Relaxed crystal structures

SrLaFeMoO6 (P21/m), relaxed in r2SCAN+U:
{"group": "P2_1/m", "cell": {"a": 5.576, "b": 8.081, "c": 5.583, "beta": 89.97}, "sites": [["La", "2e", 0.0267, 0.25, 0.9993], ["Sr", "2e", 0.5279, 0.25, 0.5055], ["Fe", "2c", 0, 0, 0.5], ["Mo", "2b", 0.5, 0, 0], ["O", "2e", 0.4759, 0.25, 0.066], ["O", "2e", 0.9957, 0.25, 0.4245], ["O", "4f", 0.276, 0.0355, 0.7268], ["O", "4f", 0.7849, 0.041, 0.7872]]}

NaLaFeTcO6 (P21/m), relaxed in r2SCAN+U:
{"group": "P2_1/m", "cell": {"a": 5.502, "b": 7.781, "c": 5.508, "beta": 90.63}, "sites": [["La", "2e", 0.0147, 0.25, 1.0063], ["Na", "2e", 0.5271, 0.25, 0.5079], ["Fe", "2c", 0, 0, 0.5], ["Tc", "2b", 0.5, 0, 0], ["O", "2e", 0.5154, 0.25, 0.0708], ["O", "2e", 0.967, 0.25, 0.4385], ["O", "4f", 0.2831, 0.0479, 0.7376], ["O", "4f", 0.788, 0.0206, 0.795]]}

BaLaFeMoO6 (P21/m), relaxed in r2SCAN+U:
{"group": "P2_1/m", "cell": {"a": 5.741, "b": 7.935, "c": 5.704, "beta": 91}, "sites": [["La", "2e", -0.0018, 0.25, 0.0297], ["Ba", "2e", 0.5042, 0.25, 0.5158], ["Fe", "2c", 0, 0, 0.5], ["Mo", "2b", 0.5, 0, 0], ["O", "2e", 0.437, 0.25, 0.0225], ["O", "2e", 1.0347, 0.25, 0.4641], ["O", "4f", 0.2631, -0.0156, 0.7438], ["O", "4f", 0.7861, 0.0341, 0.7849]]}

BaLaFeMoO6 (Amm2), relaxed in r2SCAN+U:
{"group": "Amm2", "cell": {"a": 8.141, "b": 8.016, "c": 7.948}, "sites": [["Ba", "4d", 0, 0.2473, 0], ["La", "4e", 0.5, 0.2413, 0.0015], ["Fe", "4c", 0.2506, 0, 0.2488], ["Mo", "4c", 0.2527, 0, 0.7488], ["O", "2a", 0, 0, 0.2735], ["O", "2a", 0, 0, 0.7229], ["O", "2b", 0.5, 0, 0.1974], ["O", "2b", 0.5, 0, 0.8009], ["O", "4c", 0.2291, 0, 0.9953], ["O", "4c", 0.3045, 0, 0.4985], ["O", "8f", 0.2729, 0.2489, 0.7459]]}

SrLaFeWO6 (P21/m), relaxed in r2SCAN+U:
{"group": "P2_1/m", "cell": {"a": 5.771, "b": 7.871, "c": 5.731, "beta": 91.28}, "sites": [["La", "2e", 0.03, 0.25, 1.0147], ["Sr", "2e", 0.5564, 0.25, 0.5138], ["Fe", "2c", 0, 0, 0.5], ["W", "2b", 0.5, 0, 0], ["O", "2e", 0.4768, 0.25, 0.0813], ["O", "2e", 0.9841, 0.25, 0.4187], ["O", "4f", 0.3088, 0.039, 0.7337], ["O", "4f", 0.7887, 0.0422, 0.8144]]}

BaLaFeMoO6 (P-42c), relaxed in r2SCAN+U:
{"group": "P-42c", "cell": {"a": 5.587, "c": 8.283}, "sites": [["La", "2d", 0, 0.5, 0.25], ["Ba", "2b", 0.5, 0, 0.25], ["Mo", "2e", 0, 0, 0], ["Fe", "2f", 0.5, 0.5, 0], ["O", "2a", 0, 0, 0.25], ["O", "2c", 0.5, 0.5, 0.25], ["O", "8n", 0.2011, 0.2959, 0.0167]]}

SrLaFeMoO6 (P-42c), relaxed in r2SCAN+U:
{"group": "P-42c", "cell": {"a": 5.514, "c": 8.209}, "sites": [["La", "2d", 0, 0.5, 0.25], ["Sr", "2b", 0.5, 0, 0.25], ["Mo", "2e", 0, 0, 0], ["Fe", "2f", 0.5, 0.5, 0], ["O", "2a", 0, 0, 0.25], ["O", "2c", 0.5, 0.5, 0.25], ["O", "8n", 0.1926, 0.3057, 0.0075]]}

SrLaFeMoO6 (P21), relaxed in r2SCAN+U:
{"group": "P2_1", "cell": {"a": 5.651, "b": 5.699, "c": 7.912, "beta": 90.06}, "sites": [["La", "2a", 0.7411, 0.035, -0.002], ["Sr", "2a", 0.7602, 0.9681, 0.4981], ["Fe", "2a", 0.7507, 0.5007, 0.7485], ["Mo", "2a", 0.2452, -0.0015, 0.7458], ["O", "2a", 0.8267, 0.481, 0.0118], ["O", "2a", 0.6818, 0.5186, 0.4842], ["O", "2a", 0.4561, 0.2755, 0.8018], ["O", "2a", 0.0446, 0.7187, 0.7191], ["O", "2a", 0.5269, 0.7829, 0.7971], ["O", "2a", 0.9614, 0.2077, 0.7202]]}

SrLaFeMoO6 (P21), relaxed in r2SCAN+U:
{"group": "P2_1", "cell": {"a": 5.636, "b": 5.637, "c": 7.898, "beta": 89.95}, "sites": [["La", "2a", 0.7796, 0.997, 0.2669], ["Sr", "2a", 0.2738, 0.5094, 0.2616], ["Mo", "2a", 0.7496, 0.5057, 0.0005], ["Fe", "2a", 0.7471, 0.5054, 0.5008], ["O", "2a", 0.2349, 0.068, 0.2472], ["O", "2a", 0.7394, 0.4266, 0.2475], ["O", "2a", 0.0303, 0.713, 0.0377], ["O", "2a", 0.5409, 0.807, 0.042], ["O", "2a", 0.0159, 0.7384, 0.4686], ["O", "2a", 0.5256, 0.7833, 0.464]]}
